Relaxed structures: Fmmm Cs2P3(111) on F-43m ScNiSb(100)

2 cells of Cs2P3(111) on 6 of ScNiSb(100), with [10-1] along [01-1]; the film is strained by +1.8% and −4.0% in the plane and +1.0% along its normal. The learned potential PET-MAD placed the film on the substrate, for up to three pairs of terminations. DFT then relaxed up to 6 Å on each side of the interface, with the rest of the substrate held and the rest of the film rigid, and the same atoms of each slab alone.

The interface (32 Cs, 48 Ni, 48 P, 48 Sb and 48 Sc atoms), relaxed in r2SCAN+rVV10:
224
Lattice="0 8.5783 0 -12.8674 -4.2891 0 0 0 61.44" pbc="T T F"
Ni -8.576 -2.147 6.738
Ni -12.865 2.142 6.738
Ni -4.287 2.142 6.738
Sb -4.291 -0.067 7.858
Sb -8.58 0.063 7.853
Sb -0.002 0.063 7.853
Sb -8.58 4.222 7.858
Sb -0.002 4.222 7.858
Sb -4.291 4.352 7.853
Sc -10.735 -2.145 7.983
Sc -10.714 2.144 7.983
Sc -6.446 2.144 7.983
Sc -2.136 2.144 7.983
Sc -6.425 6.433 7.983
Sc -2.156 6.433 7.983
Ni -10.721 -0.003 9.468
Ni -6.433 -0.001 9.469
Ni -2.143 -0.003 9.468
Ni -10.722 4.288 9.469
Ni -6.432 4.287 9.468
Ni -2.144 4.288 9.469
Sc -8.577 -0.003 10.938
Sc -4.289 0.002 10.938
Sc -12.866 4.286 10.938
Sc -8.579 4.291 10.938
Sc -4.288 4.286 10.938
Sc 0 4.291 10.938
Sb -10.728 -2.146 10.969
Sb -10.72 2.142 10.97
Sb -6.439 2.143 10.969
Sb -2.142 2.142 10.97
Sb -6.431 6.431 10.97
Sb -2.15 6.433 10.969
Ni -8.578 -2.145 12.455
Ni -8.578 2.145 12.455
Ni -4.289 2.145 12.455
Ni 0 2.145 12.455
Ni -4.289 6.434 12.455
Ni 0 6.434 12.455
Sc -10.723 -2.145 13.971
Sc -6.434 -2.145 13.971
Sb -8.578 0 13.971
Sb -4.289 0 13.971
Sb 0 0 13.971
Sc -10.723 2.145 13.971
Sc -6.434 2.145 13.971
Sc -2.145 2.145 13.971
Sb -8.578 4.289 13.971
Sb -4.289 4.289 13.971
Sb 0 4.289 13.971
Sc -2.145 6.434 13.971
Ni -10.723 0 15.488
Ni -6.434 0 15.488
Ni -2.145 0 15.488
Ni -10.723 4.289 15.488
Ni -6.434 4.289 15.488
Ni -2.145 4.289 15.488
Sb -10.723 -2.145 17.004
Sb -6.434 -2.145 17.004
Sc -8.578 0 17.004
Sc -4.289 0 17.004
Sc 0 0 17.004
Sb -10.723 2.145 17.004
Sb -6.434 2.145 17.004
Sb -2.145 2.145 17.004
Sc -8.578 4.289 17.004
Sc -4.289 4.289 17.004
Sc 0 4.289 17.004
Sb -2.145 6.434 17.004
Ni -8.578 -2.145 18.521
Ni -8.578 2.145 18.521
Ni -4.289 2.145 18.521
Ni 0 2.145 18.521
Ni -4.289 6.434 18.521
Ni 0 6.434 18.521
Sc -10.723 -2.145 20.037
Sc -6.434 -2.145 20.037
Sb -8.578 0 20.037
Sb -4.289 0 20.037
Sb 0 0 20.037
Sc -10.723 2.145 20.037
Sc -6.434 2.145 20.037
Sc -2.145 2.145 20.037
Sb -8.578 4.289 20.037
Sb -4.289 4.289 20.037
Sb 0 4.289 20.037
Sc -2.145 6.434 20.037
Ni -10.723 0 21.553
Ni -6.434 0 21.553
Ni -2.145 0 21.553
Ni -10.723 4.289 21.553
Ni -6.434 4.289 21.553
Ni -2.145 4.289 21.553
Sb -10.723 -2.145 23.07
Sb -6.434 -2.145 23.07
Sc -8.578 0 23.07
Sc -4.289 0 23.07
Sc 0 0 23.07
Sb -10.723 2.145 23.07
Sb -6.434 2.145 23.07
Sb -2.145 2.145 23.07
Sc -8.578 4.289 23.07
Sc -4.289 4.289 23.07
Sc 0 4.289 23.07
Sb -2.145 6.434 23.07
Ni -8.578 -2.145 24.586
Ni -8.578 2.145 24.586
Ni -4.289 2.145 24.586
Ni 0 2.145 24.586
Ni -4.289 6.434 24.586
Ni 0 6.434 24.586
Sc -10.732 -2.146 26.085
Sc -6.414 -2.136 26.096
Sb -8.569 0.002 26.073
Sb -4.278 0.008 26.137
Sc -10.721 2.148 26.095
Sc -6.429 2.14 26.099
Sc -2.139 2.137 26.135
Sb -8.573 4.291 26.054
Sb -4.275 4.281 26.096
Sb -0.012 4.295 26.084
Sc -2.159 6.438 26.14
Sb -0.019 8.571 26.103
Ni -10.725 0.004 27.555
Ni -6.421 -0.002 27.606
Ni -10.735 4.285 27.556
Ni -6.419 4.295 27.554
Ni -2.141 4.285 27.622
Ni -2.151 -0.005 27.663
Sc -8.568 -0.065 29.027
Sc -8.576 4.343 28.979
Sb -10.67 -2.131 29.106
Sc -12.851 -0.001 29.069
Sc -12.846 4.267 29.129
Sc -4.301 4.285 29.136
Sb -6.439 6.403 29.129
Sb -10.793 2.136 29.162
Sb -2.133 2.146 29.229
Sb -6.376 2.18 29.161
Sb -2.181 6.407 29.233
Sc -4.343 0.044 29.276
Ni -8.584 2.179 30.198
Ni -12.752 -2.282 30.515
Ni -4.401 6.461 30.698
P -5.473 -0.402 31.997
Cs -8.481 -2.652 32.414
Cs -1.893 -0.545 32.504
P -12.215 -2.682 32.61
Cs -2.223 3.786 32.648
Cs -8.692 1.585 32.897
P -4.951 6.232 32.868
P -4.809 1.391 33.063
P -11.394 -0.789 33.206
P -11.275 4.04 33.203
P -3.72 6.184 34.714
P -3.706 1.294 34.906
P -10.207 -0.815 35.012
P -10.175 4.061 35.061
Cs -12.842 1.647 35.629
Cs -6.334 3.815 35.581
P -3.129 -0.581 35.724
Cs -6.58 -0.473 35.716
P -9.367 -2.653 35.767
Cs -0.133 1.614 35.966
Cs -9.963 -0.306 38.51
Cs -3.529 1.839 38.51
P -7.115 1.88 38.661
Cs -10.198 3.999 38.735
P -0.681 4.024 38.661
Cs -3.764 6.144 38.735
P -6.457 3.761 39.437
P -0.023 5.906 39.437
P -12.852 -2.095 39.529
P -6.418 0.049 39.529
P -11.546 1.642 41.113
P -5.112 3.786 41.113
P -11.514 -2.068 41.212
P -5.08 0.076 41.212
Cs -7.774 -2.312 41.913
Cs -1.34 -0.167 41.913
P -10.861 -0.188 41.991
P -4.427 1.957 41.991
Cs -8.005 1.998 42.137
Cs -1.571 4.143 42.137
Cs -11.381 2.191 44.8
Cs -4.947 4.335 44.8
Cs -11.616 -2.083 45.025
Cs -5.182 0.062 45.025
P -8.533 4.376 44.951
P -2.099 6.521 44.951
P -7.875 -2.32 45.727
P -1.441 -0.176 45.727
P -7.836 2.546 45.819
P -1.402 4.69 45.819
P -6.53 6.283 47.403
P -0.096 8.427 47.403
P -6.498 2.573 47.502
P -0.065 4.718 47.502
Cs -9.192 0.185 48.203
Cs -2.758 2.329 48.203
P -12.279 2.309 48.281
P -5.845 4.454 48.281
Cs -9.423 4.495 48.427
Cs -2.989 6.639 48.427
Cs -6.475 -1.779 51.047
Cs -0.041 0.366 51.047
P -10.058 -1.749 51.238
P -3.624 0.396 51.238
Cs -6.655 2.497 51.28
Cs -0.222 4.642 51.28
P -9.359 0.104 52.062
P -2.925 2.248 52.062
P -9.377 4.965 52.065
P -2.944 7.11 52.065
P -7.991 4.957 53.708
P -1.557 7.102 53.708
P -8.028 0.082 53.757
P -1.594 2.226 53.757
Cs -10.677 2.584 54.375
Cs -4.243 4.729 54.375
P -7.347 -1.779 54.565
P -0.913 0.365 54.565
Cs -10.889 -1.788 54.734
Cs -4.455 0.356 54.734

The strained slab of Fmmm Cs2P3(111) alone (32 Cs and 48 P atoms), relaxed in r2SCAN+rVV10:
80
Lattice="0 8.5783 0 -12.8674 -4.2891 0 0 0 35.84" pbc="T T F"
Cs -8.619 -2.654 6.715
Cs -2.187 -0.505 6.714
P -12.133 -2.665 6.789
P -5.702 -0.52 6.791
Cs -8.837 1.555 6.992
Cs -2.402 3.7 6.994
P -11.53 -0.804 7.678
P -5.097 1.342 7.678
P -11.497 4.052 7.661
P -5.062 6.197 7.66
P -10.142 -0.804 9.326
P -3.711 1.341 9.327
P -10.119 4.036 9.323
P -3.684 6.182 9.323
Cs -12.851 1.659 10.111
Cs -6.416 3.805 10.111
P -9.432 -2.671 10.151
P -2.997 -0.525 10.15
Cs -6.566 -0.51 10.326
Cs -0.133 1.636 10.325
Cs -10.054 -0.331 12.965
Cs -3.62 1.813 12.965
P -7.206 1.854 13.116
P -0.772 3.999 13.116
Cs -10.289 3.974 13.189
Cs -3.855 6.118 13.189
P -6.548 3.736 13.892
P -0.114 5.881 13.892
P -6.509 0.024 13.984
P -0.075 2.168 13.984
P -11.636 1.616 15.568
P -5.203 3.761 15.568
P -11.605 -2.094 15.666
P -5.171 0.051 15.666
Cs -7.865 -2.337 16.368
P -10.952 -0.213 16.446
Cs -1.431 -0.192 16.368
P -4.518 1.932 16.446
Cs -8.096 1.973 16.592
Cs -1.662 4.117 16.592
Cs -11.472 2.165 19.255
Cs -5.038 4.31 19.255
P -8.624 4.351 19.405
P -2.19 6.495 19.405
Cs -11.707 -2.108 19.479
Cs -5.273 0.037 19.479
P -7.965 -2.345 20.182
P -1.532 -0.201 20.182
P -7.927 2.52 20.274
P -1.493 4.665 20.274
P -6.621 6.258 21.858
P -0.187 8.402 21.858
P -6.59 2.548 21.956
P -0.156 4.692 21.956
Cs -9.283 0.16 22.658
P -12.37 2.284 22.736
Cs -2.849 2.304 22.658
P -5.936 4.428 22.736
Cs -9.514 4.469 22.882
Cs -3.08 6.614 22.882
Cs -6.566 -1.804 25.502
Cs -0.132 0.341 25.502
P -10.149 -1.774 25.692
P -3.715 0.37 25.692
Cs -6.746 2.472 25.734
Cs -0.312 4.617 25.734
P -9.45 0.078 26.517
P -3.016 2.223 26.517
P -9.468 4.94 26.52
P -3.035 7.085 26.52
P -8.119 0.056 28.212
P -1.685 2.201 28.212
P -8.082 4.932 28.163
P -1.648 7.076 28.163
Cs -10.768 2.559 28.83
Cs -4.334 4.704 28.83
P -7.438 -1.804 29.02
P -1.004 0.34 29.02
Cs -10.979 -1.814 29.188
Cs -4.546 0.331 29.188
